Relaxed point defects in ScGa7N8 (Cm)

Each is one defect in a periodic cell, named by the atoms that it adds and removes. Nearby atoms may have rearranged, and its site needn't be the most stable one. Unless it was free, the lattice is the bulk crystal's, which may come from another functional.

Ge in place of one Ga atom (Ga27GeN32Sc4, charge +1), relaxed in HSE06:
64
Lattice="-5.2125 6.4452 5.5856 5.2125 6.4452 -5.5856 -5.2211 6.4452 -5.5887" pbc="T T T"
Ga 0.016 11.253 -8.397
Ga -2.626 9.67 -7.465
N -0.68 9.682 -7.524
Ga -2.588 12.896 -7.451
N -0.584 12.95 -7.478
Ga -2.647 16.107 -7.466
Ga 0.019 6.448 -5.559
N 2.017 6.451 -5.573
Ga -5.189 9.686 -5.568
N -3.209 9.67 -5.575
Sc 0.002 9.668 -5.593
N 2.079 9.661 -5.582
N -3.142 12.893 -5.596
Ga -5.197 16.109 -5.572
N -3.198 16.115 -5.583
Ga -2.591 8.043 -4.659
N -0.655 7.995 -4.602
Ga 2.612 8.067 -4.626
N -5.856 11.215 -4.604
Ga -2.581 11.296 -4.639
N -0.634 11.353 -4.624
Ga -2.586 14.491 -4.631
N -5.853 14.568 -4.607
N -5.855 17.661 -4.617
N -5.836 8.119 -4.549
N -3.242 4.82 -2.783
Ga 0.008 4.852 -2.783
N 1.979 4.851 -2.779
Ga 0.002 8.041 -2.791
N 1.969 8.046 -2.783
Ge -5.206 8.077 -2.795
N -3.302 8.07 -2.785
Ga -5.194 11.277 -2.804
N -3.238 11.269 -2.787
Ga 0.011 11.296 -2.799
Ga -5.206 14.521 -2.79
N -3.242 14.515 -2.785
N -5.87 9.615 -1.97
Ga -2.56 3.217 -1.859
Ga -2.626 6.426 -1.865
N -0.691 6.452 -1.939
N -0.604 9.666 -1.863
Ga -7.778 12.889 -1.863
N -5.809 12.88 -1.851
Ga -2.622 12.896 -1.88
N -0.676 12.89 -1.945
N -0.591 3.217 -1.842
Ga -2.563 9.69 -1.848
N -3.205 6.447 0.011
Ga -5.184 6.462 0.037
Sc 0.001 6.45 -0.005
Sc -5.218 9.675 0.011
N -3.153 9.669 0.001
N -8.374 12.887 -0.005
Sc -0.004 12.878 -0.021
Ga -2.581 4.821 0.954
N -5.849 8.004 0.983
Ga -2.577 8.072 0.957
Ga -7.799 11.294 0.952
N -5.852 11.346 0.985
Ga -2.583 11.267 0.955
N -3.23 4.84 2.805
Ga -5.194 8.042 2.798
N -3.231 8.045 2.805

Ge in place of one Ga atom (Ga27GeN32Sc4, atomic moments summing to 0.6 μB), relaxed in HSE06:
64
Lattice="-5.2125 6.4452 5.5856 5.2125 6.4452 -5.5856 -5.2211 6.4452 -5.5887" pbc="T T T"
Ga 0.01 11.245 -8.387
Ga -2.632 9.661 -7.46
N -0.686 9.671 -7.519
N -0.592 12.934 -7.465
Ga -2.653 16.101 -7.46
Ga -2.592 12.885 -7.445
Ga 0.02 6.439 -5.559
N 2.016 6.44 -5.568
Ga -5.189 9.675 -5.566
N -3.211 9.661 -5.569
Sc 0.003 9.66 -5.592
N 2.074 9.654 -5.577
N -3.149 12.885 -5.587
Ga -5.196 16.101 -5.568
N -3.199 16.106 -5.574
Ga -2.592 8.035 -4.653
N -0.654 7.987 -4.601
Ga 2.609 8.059 -4.621
N -5.857 11.205 -4.6
Ga -2.584 11.286 -4.633
N -0.638 11.342 -4.617
Ga -2.589 14.482 -4.624
N -5.857 14.56 -4.602
N -5.857 17.653 -4.613
N -5.841 8.11 -4.548
N -3.247 4.812 -2.779
Ga 0.005 4.84 -2.778
N 1.972 4.84 -2.777
Ga -0.002 8.034 -2.785
N 1.963 8.037 -2.779
Ge -5.21 8.063 -2.787
N -3.304 8.06 -2.782
Ga -5.198 11.268 -2.794
N -3.244 11.26 -2.783
Ga 0.007 11.284 -2.792
Ga -5.21 14.509 -2.783
N -3.247 14.506 -2.78
N -5.878 9.609 -1.962
Ga -2.563 3.209 -1.855
Ga -2.629 6.419 -1.86
N -0.693 6.442 -1.934
N -0.608 9.658 -1.854
Ga -7.782 12.881 -1.86
Ga -2.627 12.886 -1.876
N -0.68 12.881 -1.94
N -0.598 3.208 -1.837
Ga -2.566 9.68 -1.844
N -5.816 12.872 -1.845
Ga -5.183 6.45 0.041
N -3.204 6.439 0.019
Sc 0 6.442 -0.001
Sc -5.216 9.669 0.015
N -3.157 9.66 0.007
N -8.378 12.879 0
Sc -0.002 12.871 -0.019
Ga -2.583 4.812 0.96
N -5.853 7.994 0.985
Ga -2.58 8.065 0.963
Ga -7.802 11.286 0.958
N -5.856 11.339 0.988
Ga -2.585 11.258 0.961
N -3.237 4.833 2.807
Ga -5.199 8.035 2.804
N -3.238 8.037 2.809

Ge in place of one Ga atom (Ga27GeN32Sc4, charge -1), relaxed in HSE06:
64
Lattice="-5.2125 6.4452 5.5856 5.2125 6.4452 -5.5856 -5.2211 6.4452 -5.5887" pbc="T T T"
Ga -0.022 11.152 -8.36
N -0.681 9.469 -7.625
Ga -2.592 9.672 -7.504
Ga -2.601 16.087 -7.466
Ga -2.542 12.781 -7.387
N -0.866 12.013 -6.92
Sc -0.116 9.862 -5.688
N -3.138 6.482 -5.587
Ga 0.026 6.492 -5.586
N 2.017 6.471 -5.571
Ga -5.169 9.74 -5.618
N -3.175 9.716 -5.606
N 1.996 9.708 -5.597
N -3.19 16.123 -5.576
Sc -5.211 6.495 -5.498
Ga 0 12.826 -5.461
N -3.217 12.92 -5.54
Ga -5.191 16.102 -5.539
Ga -2.538 8.099 -4.668
N -0.596 8.078 -4.665
N -5.864 8.253 -4.663
Ga 2.605 8.117 -4.644
N -5.866 11.249 -4.624
Ga -2.55 11.34 -4.621
N -5.865 14.541 -4.639
Ga -2.585 14.494 -4.629
N -5.867 17.659 -4.602
N -0.64 11.354 -4.362
N -3.26 4.827 -2.806
N 1.923 4.819 -2.821
Ga -0.018 4.857 -2.84
Ge -5.237 7.994 -2.814
N 2.015 7.999 -2.763
N -3.211 8.145 -2.835
Ga 0.024 8.059 -2.828
Ga -5.184 11.259 -2.82
N -3.231 11.286 -2.766
Ga -5.178 14.407 -2.832
N -3.215 14.505 -2.782
Ga 0.048 11.29 -2.648
N -0.715 6.461 -2.011
N -5.857 9.662 -1.996
Ga -2.583 3.233 -1.856
N -0.613 3.247 -1.885
Ga -2.668 6.474 -1.911
Ga -2.533 9.695 -1.865
N -5.802 12.837 -1.866
Ga -7.764 12.894 -1.859
Ga -2.59 12.898 -1.859
N -0.569 9.642 -1.798
N -0.643 12.924 -1.84
Sc -0.039 6.455 -0.067
N -3.215 6.459 0
Sc -5.217 9.659 -0.039
N -3.151 9.675 -0.013
Ga -2.589 8.074 0.949
Ga -7.795 11.313 0.938
Ga -2.595 11.278 0.946
N -5.853 11.358 0.924
Ga -2.597 4.829 0.954
N -5.849 7.999 0.984
N -3.205 4.835 2.83
Ga -5.204 8.044 2.812
N -3.249 8.029 2.794

Ti in place of one Sc atom (Ga28N32Sc3Ti, atomic moments summing to 0.9 μB), relaxed in r2SCAN:
64
Lattice="-5.2125 6.4452 5.5856 5.2125 6.4452 -5.5856 -5.2211 6.4452 -5.5887" pbc="T T T"
Ti -0.029 12.893 -11.151
Ga 0.013 11.271 -8.4
N -0.676 9.679 -7.55
Ga -2.619 9.669 -7.477
Ga -2.563 12.89 -7.454
N -0.594 12.889 -7.455
Ga -2.618 16.111 -7.476
N -3.207 6.447 -5.574
Ga 0.019 6.445 -5.578
N 2.004 6.445 -5.579
Ga -5.183 9.675 -5.589
N -3.194 9.674 -5.588
Sc -0.009 9.674 -5.603
N 2.069 9.664 -5.59
N -3.148 12.89 -5.598
Ga -5.183 16.105 -5.589
N -3.194 16.107 -5.587
N -5.824 8.1 -4.653
N -5.831 17.68 -4.659
Ga -2.593 8.044 -4.637
N -0.646 7.992 -4.625
Ga 2.643 8.062 -4.647
N -5.854 11.21 -4.615
Ga -2.58 11.295 -4.637
N -0.633 11.349 -4.597
Ga -2.58 14.485 -4.636
N -5.855 14.569 -4.616
N -3.239 4.82 -2.788
Ga 0.015 4.847 -2.811
N 1.983 4.847 -2.797
Ga 0.016 8.041 -2.811
N 1.985 8.042 -2.798
Ga -5.197 8.065 -2.809
N -3.237 8.07 -2.787
Ga -5.204 11.264 -2.799
N -3.238 11.265 -2.788
Ga 0.018 11.302 -2.776
Ga -5.205 14.516 -2.8
N -3.239 14.514 -2.787
N -0.668 6.444 -1.958
N -5.887 9.657 -1.961
Ga -2.558 3.222 -1.864
N -0.59 3.226 -1.869
Ga -2.614 6.444 -1.887
Ga -2.557 9.667 -1.864
N -0.588 9.661 -1.869
N -5.818 12.89 -1.861
Ga -2.62 12.889 -1.875
N -0.669 12.885 -1.876
Ga -7.795 12.892 -1.847
Ga -5.186 6.444 0.015
N -3.197 6.444 0.001
Sc -0.002 6.445 -0.016
Sc -5.222 9.659 -0.014
N -3.145 9.669 -0.005
Ga -7.808 11.293 0.948
Ga -2.573 11.271 0.938
Ga -2.578 4.821 0.951
N -5.846 7.982 0.991
Ga -2.58 8.068 0.95
N -5.86 11.343 0.96
N -3.233 4.849 2.803
Ga -5.197 8.028 2.812
N -3.236 8.041 2.802

Ti in place of one Sc atom (Ga28N32Sc3Ti, charge +1), relaxed in HSE06:
64
Lattice="-5.2125 6.4452 5.5856 5.2125 6.4452 -5.5856 -5.2211 6.4452 -5.5887" pbc="T T T"
Ga 0.019 11.287 -8.375
Ga -2.618 9.676 -7.472
N -0.671 9.691 -7.547
Ga -2.619 16.104 -7.472
Ga -2.57 12.89 -7.445
N -0.599 12.89 -7.434
Ti -5.207 6.448 -5.59
Ga 0.005 6.445 -5.574
N 1.988 6.445 -5.578
Ga -5.182 9.665 -5.59
N -3.201 9.671 -5.582
Sc -0.011 9.676 -5.594
N 2.072 9.655 -5.584
N -3.159 12.89 -5.59
Ga -5.183 16.117 -5.589
N -3.201 16.11 -5.582
N -5.813 8.014 -4.672
N -5.812 17.77 -4.673
N -0.663 7.989 -4.622
Ga -2.602 8.06 -4.627
Ga 2.619 8.05 -4.646
N -5.849 11.184 -4.608
Ga -2.586 11.299 -4.63
N -0.635 11.353 -4.576
Ga -2.585 14.481 -4.63
N -5.848 14.595 -4.609
N -3.239 4.823 -2.784
N 1.986 4.848 -2.798
Ga 0.012 4.854 -2.802
Ga -5.194 8.048 -2.788
Ga 0.012 8.035 -2.802
N 1.985 8.041 -2.797
N -3.24 8.067 -2.784
Ga -5.201 11.258 -2.79
N -3.229 11.275 -2.776
Ga 0.026 11.281 -2.772
Ga -5.201 14.523 -2.79
N -3.229 14.505 -2.776
N -5.884 9.644 -1.962
Ga -2.559 3.221 -1.859
N -0.592 3.226 -1.859
Ga -2.611 6.445 -1.875
N -0.665 6.445 -1.942
Ga -2.559 9.668 -1.859
N -0.592 9.663 -1.859
Ga -7.792 12.89 -1.881
N -5.83 12.89 -1.858
Ga -2.63 12.89 -1.856
N -0.627 12.89 -1.807
Ga -5.184 6.445 0.032
N -3.19 6.445 0.014
Sc -0.011 6.444 0.001
Sc -5.223 9.658 -0.009
N -3.141 9.68 0.002
N -8.489 12.89 -0.004
Ga -2.592 11.284 0.939
Ga -2.577 4.813 0.953
N -5.847 7.982 1.009
Ga -2.576 8.077 0.953
Ga -7.814 11.275 0.958
N -5.875 11.345 0.963
N -3.232 4.842 2.806
N -3.232 8.048 2.806
Ga -5.187 8.054 2.813

Ti in place of one Sc atom (Ga28N32Sc3Ti, atomic moments summing to 0.9 μB), loosely relaxed in HSE06:
64
Lattice="-5.2125 6.4452 5.5856 5.2125 6.4452 -5.5856 -5.2211 6.4452 -5.5887" pbc="T T T"
Ga 0.015 11.268 -8.39
Ga -2.622 9.67 -7.471
N -0.675 9.675 -7.54
Ga -2.561 12.89 -7.457
N -0.593 12.891 -7.451
Ga -2.623 16.11 -7.471
Ga 0.019 6.445 -5.573
N 2.006 6.444 -5.584
Ga -5.191 9.658 -5.577
N -3.202 9.668 -5.584
Sc -0.006 9.669 -5.599
N 2.07 9.664 -5.593
N -3.145 12.889 -5.597
Ga -5.192 16.122 -5.577
N -3.203 16.108 -5.584
Ga -2.6 8.033 -4.645
N -0.648 7.99 -4.617
N -5.837 8.092 -4.639
Ga 2.637 8.062 -4.647
N -5.852 11.207 -4.615
Ga -2.583 11.29 -4.639
N -0.636 11.347 -4.602
Ga -2.583 14.487 -4.639
N -5.851 14.573 -4.614
N -5.833 17.69 -4.638
N -3.235 4.819 -2.79
N 1.984 4.847 -2.796
Ga 0.015 4.85 -2.802
Ga 0.013 8.04 -2.802
N 1.982 8.042 -2.795
Ga -5.199 8.067 -2.807
N -3.236 8.069 -2.79
Ga -5.204 11.263 -2.796
N -3.237 11.27 -2.788
Ga 0.017 11.297 -2.782
Ga -5.203 14.518 -2.795
N -3.236 14.51 -2.788
N -5.889 9.661 -1.955
Ga -2.556 3.221 -1.867
N -0.588 3.226 -1.862
Ga -2.619 6.445 -1.883
N -0.672 6.444 -1.949
Ga -2.557 9.667 -1.867
N -0.59 9.663 -1.862
Ga -7.79 12.888 -1.861
N -5.814 12.89 -1.861
Ga -2.611 12.889 -1.877
N -0.667 12.891 -1.917
Ga -5.19 6.444 0.017
N -3.198 6.445 0.005
Sc 0.002 6.445 -0.013
Sc -5.219 9.666 -0.014
N -3.143 9.671 -0.007
N -8.397 12.887 -0.012
Ti -0.01 12.891 -0.015
Ga -2.579 4.819 0.947
Ga -2.579 8.071 0.948
Ga -7.81 11.298 0.94
Ga -2.572 11.273 0.938
N -5.848 7.988 0.982
N -5.858 11.345 0.969
N -3.231 4.843 2.797
Ga -5.193 8.038 2.802
N -3.229 8.044 2.799

Mo in place of one Ga atom (Ga27MoN32Sc4, charge +3), loosely relaxed in r2SCAN:
64
Lattice="-5.2125 6.4452 5.5856 5.2125 6.4452 -5.5856 -5.2211 6.4452 -5.5887" pbc="T T T"
Ga 0.032 11.185 -8.421
Ga -2.624 9.66 -7.479
N -0.685 9.67 -7.521
N -0.596 12.933 -7.474
Ga -2.729 16.122 -7.451
Ga -2.654 12.873 -7.439
Ga 0.027 6.445 -5.558
N 2.027 6.443 -5.578
Ga -5.166 9.748 -5.621
N -3.21 9.668 -5.579
Sc 0.005 9.673 -5.596
N 2.087 9.662 -5.585
N -3.145 12.89 -5.59
Ga -5.19 16.101 -5.564
N -3.19 16.115 -5.572
Ga -2.558 8.041 -4.727
N -0.643 7.997 -4.6
Ga 2.531 8.064 -4.641
N -5.856 11.206 -4.595
Ga -2.574 11.295 -4.64
N -0.637 11.346 -4.616
Ga -2.583 14.487 -4.628
N -5.854 14.571 -4.601
N -5.851 17.667 -4.624
N -5.839 8.145 -4.537
N -3.243 4.812 -2.781
N 1.977 4.84 -2.784
Ga 0.011 4.853 -2.791
Ga -0.009 8.041 -2.788
N 1.976 8.044 -2.778
Mo -5.216 8.056 -2.788
N -3.326 8.072 -2.784
N -3.234 11.27 -2.784
Ga 0.014 11.296 -2.8
Ga -5.169 11.351 -2.823
Ga -5.201 14.52 -2.789
N -3.243 14.514 -2.788
N -5.868 9.615 -2
N -0.673 12.89 -1.958
Ga -2.554 3.202 -1.861
N -0.59 3.218 -1.855
N -0.684 6.454 -1.937
N -0.59 9.665 -1.859
Ga -7.779 12.893 -1.866
Ga -2.612 12.909 -1.885
Ga -2.596 6.364 -1.83
Ga -2.527 9.75 -1.809
N -5.811 12.888 -1.841
N -3.201 6.443 0.016
Sc -0.005 6.461 0.003
Sc -5.224 9.696 0.038
N -3.163 9.667 0.004
N -8.386 12.884 -0.006
Sc -0.011 12.868 -0.049
Ga -5.161 6.453 0.108
Ga -2.578 4.812 0.96
N -5.847 8.012 0.975
Ga -2.571 8.075 0.963
Ga -7.796 11.299 0.953
Ga -2.579 11.266 0.957
N -5.855 11.357 0.989
N -3.228 4.845 2.804
Ga -5.184 8.042 2.795
N -3.231 8.039 2.802

Mo in place of one Ga atom (Ga27MoN32Sc4, charge +1, atomic moments summing to 1.8 μB), loosely relaxed in r2SCAN:
64
Lattice="-5.2125 6.4452 5.5856 5.2125 6.4452 -5.5856 -5.2211 6.4452 -5.5887" pbc="T T T"
Ga 0.007 11.265 -8.373
Ga -2.609 9.684 -7.515
N -0.674 9.669 -7.517
Ga -2.633 16.116 -7.463
Ga -2.57 12.892 -7.445
N -0.604 12.882 -7.434
N 2.006 6.458 -5.573
N -3.235 9.741 -5.613
Sc 0.006 9.654 -5.588
N 2.081 9.657 -5.584
Sc -5.225 12.896 -5.583
N -3.154 12.908 -5.593
Ga -5.201 16.11 -5.555
N -3.213 16.11 -5.578
N -0.69 7.966 -4.598
N -5.798 8.11 -4.61
Mo -2.695 8.085 -4.626
Ga 2.662 8.063 -4.636
N -5.867 11.221 -4.602
Ga -2.57 11.349 -4.621
N -0.634 11.331 -4.612
Ga -2.582 14.495 -4.632
N -5.863 14.569 -4.601
N -5.861 17.659 -4.601
N -3.242 4.824 -2.78
Ga 0.015 4.85 -2.791
N 1.974 4.857 -2.788
Ga 0.015 8.037 -2.766
N 1.98 8.046 -2.799
Ga -5.247 8.067 -2.756
Ga -5.2 11.255 -2.795
N -3.237 11.268 -2.781
Ga 0.009 11.297 -2.793
Ga -5.198 14.521 -2.795
N -3.241 14.519 -2.787
N -3.257 8.073 -2.705
Ga -2.565 3.217 -1.861
N -0.599 3.223 -1.868
N -0.672 6.441 -1.934
N -5.904 9.673 -1.938
Ga -7.753 12.88 -1.914
N -5.799 12.887 -1.869
Ga -2.627 12.903 -1.876
N -0.686 12.888 -1.947
Ga -2.606 6.412 -1.835
Ga -2.539 9.708 -1.816
N -0.584 9.67 -1.85
Ga -0.029 3.249 0
Ga -5.195 6.441 0.024
N -3.209 6.442 0.025
Sc -5.216 9.657 -0.006
N -3.146 9.675 0.013
N -8.338 12.851 -0.029
Ga -5.193 12.861 0.003
Sc -0.004 12.859 -0.025
Ga -2.589 4.817 0.957
N -5.852 7.986 0.981
Ga -2.582 8.071 0.955
Ga -7.779 11.248 0.969
N -5.845 11.333 0.98
Ga -2.583 11.278 0.953
N -3.244 4.844 2.803
Ga -5.205 8.038 2.794
N -3.238 8.045 2.808

Mo in place of one Ga atom (Ga27MoN32Sc4, charge -1, atomic moments summing to 1.7 μB), loosely relaxed in r2SCAN:
64
Lattice="-5.2125 6.4452 5.5856 5.2125 6.4452 -5.5856 -5.2211 6.4452 -5.5887" pbc="T T T"
Ga 0.031 11.202 -8.451
N -0.674 9.644 -7.553
Ga -2.616 9.675 -7.48
Ga -2.66 12.852 -7.432
N -0.717 12.616 -7.289
N -3.133 6.457 -5.596
N 2.016 6.466 -5.561
Ga -5.185 9.732 -5.567
N -3.182 9.702 -5.588
Sc -0.034 9.724 -5.604
N 2.033 9.702 -5.596
N -3.185 12.901 -5.568
Ga -5.191 16.105 -5.599
N -3.2 16.111 -5.596
Sc -5.208 6.508 -5.427
Ga -2.565 8.063 -4.658
N -5.881 17.613 -4.655
N -0.615 8.007 -4.645
Ga 2.63 8.115 -4.637
N -5.881 8.263 -4.599
N -5.85 11.287 -4.635
Ga -2.572 11.32 -4.617
Ga -2.591 14.497 -4.621
N -5.854 14.574 -4.614
N -0.631 11.379 -4.542
Ga -0.015 4.824 -2.851
N -3.218 4.801 -2.81
N 1.945 4.829 -2.805
Ga 0.008 8.048 -2.826
N 1.972 8.042 -2.782
N -3.181 8.09 -2.808
Ga -5.199 11.298 -2.822
N -3.229 11.295 -2.772
Ga -5.198 14.503 -2.8
N -3.24 14.516 -2.77
Ga 0.013 11.328 -2.732
Mo -5.244 7.753 -2.602
N -5.918 9.721 -2.056
N -0.679 6.441 -2.003
Ga -2.553 3.223 -1.854
Ga -2.63 6.441 -1.894
Ga -7.833 9.685 -1.908
Ga -2.553 9.687 -1.865
N -0.584 9.658 -1.872
Ga -7.775 12.901 -1.861
N -5.81 12.905 -1.865
N -0.595 3.245 -1.847
Ga -2.591 12.907 -1.849
N -0.647 12.912 -1.836
Sc -0.028 6.481 -0.052
Sc -5.218 9.558 -0.134
N -3.178 6.449 0.017
N -3.147 9.672 -0.015
Ga -5.184 12.882 -0.001
Ga -5.167 6.492 0.102
Ga -7.766 11.29 0.919
N -5.827 11.297 0.904
Ga -2.595 11.264 0.937
Ga -2.569 4.832 0.958
Ga -2.576 8.086 0.95
N -5.877 8.005 1.067
N -3.244 4.869 2.801
N -3.235 8.051 2.802
Ga -5.201 8.051 2.855

Mo in place of one Ga atom (Ga27MoN32Sc4, atomic moments summing to 0.9 μB), loosely relaxed in r2SCAN:
64
Lattice="-5.2125 6.4452 5.5856 5.2125 6.4452 -5.5856 -5.2211 6.4452 -5.5887" pbc="T T T"
Ga 0.016 11.269 -8.378
Ga -2.6 9.685 -7.517
N -0.662 9.668 -7.521
Ga -2.645 16.109 -7.466
Ga -2.58 12.892 -7.446
N -0.615 12.875 -7.427
Ga -0.019 6.433 -5.574
Sc -5.112 6.464 -5.588
N 1.998 6.465 -5.572
Sc -0.034 9.613 -5.568
N 2.057 9.655 -5.591
N -3.259 9.787 -5.645
Sc -5.22 12.904 -5.586
N -3.15 12.907 -5.587
Ga -5.192 16.129 -5.557
N -3.207 16.092 -5.577
N -0.787 7.949 -4.612
Mo -2.889 8.115 -4.613
Ga 2.661 8.067 -4.636
N -5.811 8.154 -4.583
N -5.877 11.236 -4.607
Ga -2.561 11.342 -4.621
N -0.627 11.327 -4.605
Ga -2.57 14.49 -4.632
N -5.856 14.579 -4.606
N -5.84 17.685 -4.608
N -3.232 4.822 -2.789
Ga 0.027 4.843 -2.793
N 1.985 4.857 -2.795
Ga -0.031 8.036 -2.809
N 1.956 8.042 -2.805
Ga -5.196 11.253 -2.8
N -3.231 11.264 -2.779
Ga 0.013 11.304 -2.779
Ga -5.186 14.519 -2.799
N -3.229 14.513 -2.79
Ga -5.254 8.069 -2.738
N -3.284 8.064 -2.643
Ga -2.571 3.217 -1.862
N -0.606 3.223 -1.872
N -0.666 6.435 -1.934
N -5.915 9.685 -1.929
Ga -7.731 12.861 -1.912
N -5.777 12.887 -1.89
Ga -2.612 12.9 -1.861
N -0.671 12.892 -1.923
Ga -2.602 6.409 -1.836
Ga -2.532 9.696 -1.82
N -0.582 9.67 -1.849
N -8.264 12.775 -0.071
Ga -0.033 3.264 -0.004
Ga -5.192 6.43 0.025
N -3.207 6.44 0.029
Sc -5.194 9.649 -0.01
N -3.127 9.683 0.018
Ga -2.563 11.297 0.946
Ga -2.599 4.809 0.953
N -5.839 7.98 0.984
Ga -2.575 8.072 0.956
Ga -7.75 11.241 0.951
N -5.814 11.307 0.984
N -3.245 4.833 2.791
Ga -5.197 8.033 2.803
N -3.228 8.04 2.809

Mo in place of one Ga atom (Ga27MoN32Sc4, charge +2, atomic moments summing to 0.9 μB), loosely relaxed in r2SCAN:
64
Lattice="-5.2125 6.4452 5.5856 5.2125 6.4452 -5.5856 -5.2211 6.4452 -5.5887" pbc="T T T"
Ga 0.027 11.197 -8.41
Ga -2.622 9.658 -7.473
N -0.682 9.663 -7.525
Ga -2.705 16.127 -7.452
Ga -2.624 12.866 -7.434
N -0.582 12.871 -7.432
Ga 0.025 6.448 -5.563
N 2.019 6.443 -5.58
Ga -5.167 9.736 -5.613
N -3.199 9.665 -5.577
Sc -0.006 9.673 -5.594
N 2.073 9.669 -5.589
N -3.145 12.889 -5.586
Ga -5.194 16.109 -5.565
N -3.201 16.114 -5.571
Ga -2.567 8.032 -4.684
N -0.637 7.994 -4.599
Ga 2.555 8.067 -4.646
N -5.868 8.175 -4.58
N -5.852 11.22 -4.602
Ga -2.576 11.291 -4.634
N -0.638 11.344 -4.602
Ga -2.583 14.489 -4.629
N -5.856 14.575 -4.604
N -5.852 17.673 -4.624
N -3.239 4.812 -2.783
N 1.979 4.839 -2.785
Ga 0.013 4.851 -2.796
Ga 0.006 8.038 -2.789
N 1.99 8.037 -2.776
Mo -5.244 8.051 -2.778
N -3.276 8.064 -2.785
Ga -5.176 11.333 -2.813
N -3.232 11.263 -2.782
Ga 0.011 11.297 -2.789
Ga -5.2 14.518 -2.793
N -3.24 14.512 -2.787
N -5.909 9.665 -1.997
N -0.673 12.897 -1.952
Ga -2.556 3.208 -1.861
N -0.59 3.223 -1.86
N -0.677 6.451 -1.942
N -0.586 9.661 -1.857
Ga -7.781 12.894 -1.865
Ga -2.614 12.898 -1.884
Ga -2.599 6.389 -1.846
Ga -2.539 9.704 -1.827
N -5.812 12.895 -1.845
N -3.198 6.444 0.016
Sc -0.002 6.463 -0.002
Sc -5.225 9.695 0.015
N -3.162 9.669 0.004
N -8.384 12.884 -0.008
Sc -0.013 12.889 -0.037
Ga -5.168 6.446 0.092
Ga -2.577 4.817 0.958
N -5.846 8.014 0.972
Ga -2.575 8.074 0.96
Ga -7.799 11.296 0.952
Ga -2.58 11.267 0.954
N -5.856 11.355 0.981
N -3.236 4.85 2.802
Ga -5.188 8.047 2.791
N -3.234 8.041 2.802

Mo in place of one Ga atom (Ga27MoN32Sc4, charge -3), loosely relaxed in r2SCAN:
64
Lattice="-5.2125 6.4452 5.5856 5.2125 6.4452 -5.5856 -5.2211 6.4452 -5.5887" pbc="T T T"
Ga 0.105 11.311 -8.494
N -0.634 9.703 -7.589
Ga -2.584 9.735 -7.49
Ga -2.841 12.91 -7.449
N -0.996 12.558 -7.264
N -3.086 6.454 -5.596
N 2.014 6.462 -5.57
N -3.142 9.73 -5.606
N 2.044 9.698 -5.59
Sc -0.027 9.78 -5.629
N -3.309 12.921 -5.552
Ga -5.178 16.103 -5.622
N -3.196 16.094 -5.611
Ga -5.148 9.666 -5.522
Sc -5.16 6.474 -5.366
N -0.604 8.038 -4.707
Ga -2.557 8.085 -4.654
N -5.9 17.582 -4.684
Ga 2.641 8.099 -4.631
N -5.885 8.193 -4.593
N -5.808 11.211 -4.593
Ga -2.555 11.37 -4.645
N -0.594 11.458 -4.574
Ga -2.604 14.483 -4.617
N -5.814 14.594 -4.6
N -3.128 4.71 -2.855
Ga -0.071 4.833 -2.855
Ga -0.081 8.06 -2.852
N -3.166 8.184 -2.865
N 1.887 4.838 -2.83
N 1.873 8.088 -2.822
Ga -5.167 11.247 -2.783
N -3.197 11.32 -2.779
Ga 0.031 11.352 -2.753
Ga -5.169 14.531 -2.788
N -3.219 14.501 -2.751
Mo -5.362 7.525 -2.487
N -0.759 6.449 -2.034
N -5.902 9.687 -2.009
Ga -2.881 6.49 -1.931
Ga -7.806 9.657 -1.909
Ga -2.553 9.684 -1.891
N -0.581 9.691 -1.888
Ga -7.75 12.905 -1.862
N -5.789 12.907 -1.888
Ga -2.515 3.203 -1.844
N -0.563 3.239 -1.806
Ga -2.554 12.904 -1.84
N -0.611 12.912 -1.804
Sc -0.181 6.45 -0.058
Sc -5.191 9.48 -0.131
Ga -5.062 6.595 0.021
N -3.121 9.663 -0.019
Ga -5.179 12.885 -0.016
N -3.014 6.435 0.115
Ga -7.721 11.261 0.896
N -5.793 11.284 0.868
Ga -2.603 11.264 0.932
Ga -2.524 4.797 0.997
Ga -2.531 8.106 0.981
N -5.898 8.008 1.131
N -3.223 4.86 2.825
N -3.206 8.079 2.829
Ga -5.179 8.054 2.889

Mo in place of one Ga atom (Ga27MoN32Sc4, charge -2, atomic moments summing to 0.9 μB), loosely relaxed in r2SCAN:
64
Lattice="-5.2125 6.4452 5.5856 5.2125 6.4452 -5.5856 -5.2211 6.4452 -5.5887" pbc="T T T"
Ga 0.053 11.25 -8.486
N -0.654 9.665 -7.575
Ga -2.599 9.687 -7.482
Ga -2.733 12.86 -7.432
N -0.839 12.544 -7.24
N 2.012 6.453 -5.56
N -3.156 9.71 -5.589
Sc -0.044 9.749 -5.615
N 2.027 9.69 -5.586
N -3.24 12.902 -5.552
Ga -5.192 16.083 -5.616
N -3.202 16.096 -5.593
Ga -5.164 9.697 -5.538
Sc -5.188 6.479 -5.37
N -0.616 8.016 -4.669
N -5.899 17.572 -4.682
Ga -2.575 8.058 -4.643
Ga 2.638 8.096 -4.633
N -5.884 8.231 -4.591
N -5.84 11.251 -4.613
Ga -2.558 11.338 -4.62
Ga -2.6 14.484 -4.609
N -5.844 14.563 -4.609
N -0.61 11.415 -4.544
Ga -0.034 4.812 -2.854
N -3.186 4.771 -2.809
N 1.921 4.818 -2.812
N -3.214 8.103 -2.824
Ga -0.016 8.052 -2.844
N 1.941 8.053 -2.792
Ga -5.182 11.276 -2.802
N -3.212 11.297 -2.771
Ga -5.188 14.509 -2.795
N -3.234 14.506 -2.753
Ga 0.016 11.332 -2.727
Mo -5.381 7.635 -2.531
N -0.698 6.442 -2.022
N -5.911 9.709 -2.037
Ga -2.676 6.461 -1.915
Ga -7.819 9.672 -1.901
Ga -2.572 9.659 -1.876
N -0.591 9.655 -1.883
Ga -7.765 12.895 -1.855
N -5.802 12.903 -1.869
Ga -2.541 3.212 -1.839
N -0.585 3.24 -1.819
Ga -2.574 12.898 -1.84
N -0.631 12.906 -1.803
Sc -0.084 6.454 -0.052
Sc -5.216 9.504 -0.134
N -3.124 6.429 0.037
N -3.147 9.653 -0.013
N -8.328 12.888 -0.007
Ga -5.186 12.877 -0.003
Ga -5.134 6.549 0.081
Ga -2.605 11.25 0.933
Ga -7.752 11.272 0.919
N -5.816 11.283 0.891
Ga -2.557 4.808 0.975
Ga -2.565 8.08 0.96
N -5.894 8.008 1.121
N -3.238 4.863 2.814
N -3.225 8.05 2.814
Ga -5.195 8.044 2.891
